Relaxed point defects in Hf3Ge2 (P4/mbm)

Each is one defect in a periodic cell, named by the atoms that it adds and removes. Nearby atoms may have rearranged, and its site needn't be the most stable one. Unless it was free, the lattice is the bulk crystal's, which may come from another functional.

Fe in place of one Hf atom (FeGe24Hf35, net moment 2.1 μB), relaxed in r2SCAN:
60
Lattice="7.1151 7.1151 0 -7.1151 7.1151 0 0 0 11.1098" pbc="T T T"
Ge 0.927 2.605 0.001
Hf -3.554 3.56 0.001
Ge -0.925 4.477 0.001
Ge -4.509 6.195 0.001
Ge 2.644 6.188 0.001
Fe -7.111 7.117 0.004
Hf 0.004 7.117 0.001
Ge -2.636 8.046 0.001
Ge 4.517 8.04 0.001
Ge 0.933 9.757 0.001
Hf -3.553 10.675 0.001
Ge -0.918 11.63 0.002
Hf -1.185 2.315 1.843
Hf 1.217 4.757 1.845
Hf -2.356 5.905 1.844
Hf 4.806 5.928 1.843
Hf -4.798 8.307 1.843
Hf 2.364 8.33 1.844
Hf -1.208 9.477 1.844
Hf 1.194 11.919 1.843
Ge 0.938 2.626 3.707
Hf -3.554 3.56 3.683
Ge -0.926 4.486 3.692
Ge -4.487 6.184 3.708
Ge 2.635 6.188 3.692
Hf 0.004 7.117 3.701
Ge -2.627 8.047 3.692
Ge 4.496 8.051 3.707
Ge 0.934 9.748 3.692
Hf -3.553 10.675 3.683
Ge -0.929 11.609 3.707
Hf -7.111 7.117 3.827
Hf -1.208 2.367 5.556
Hf 1.214 4.774 5.557
Hf -2.339 5.907 5.557
Hf 4.755 5.905 5.556
Hf -4.746 8.33 5.556
Hf 2.348 8.327 5.556
Hf -1.206 9.461 5.556
Hf 1.216 11.867 5.556
Hf -7.111 7.118 7.286
Ge 0.938 2.626 7.405
Hf -3.554 3.56 7.429
Ge -0.926 4.486 7.421
Ge -4.487 6.184 7.405
Ge 2.635 6.188 7.421
Hf 0.004 7.117 7.412
Ge -2.627 8.047 7.421
Ge 4.496 8.051 7.405
Ge 0.934 9.748 7.421
Hf -3.553 10.675 7.429
Ge -0.929 11.609 7.406
Hf -1.185 2.316 9.269
Hf 1.217 4.757 9.268
Hf -2.356 5.905 9.268
Hf 4.806 5.928 9.27
Hf -4.798 8.307 9.269
Hf 2.364 8.33 9.268
Hf -1.208 9.478 9.268
Hf 1.194 11.919 9.269
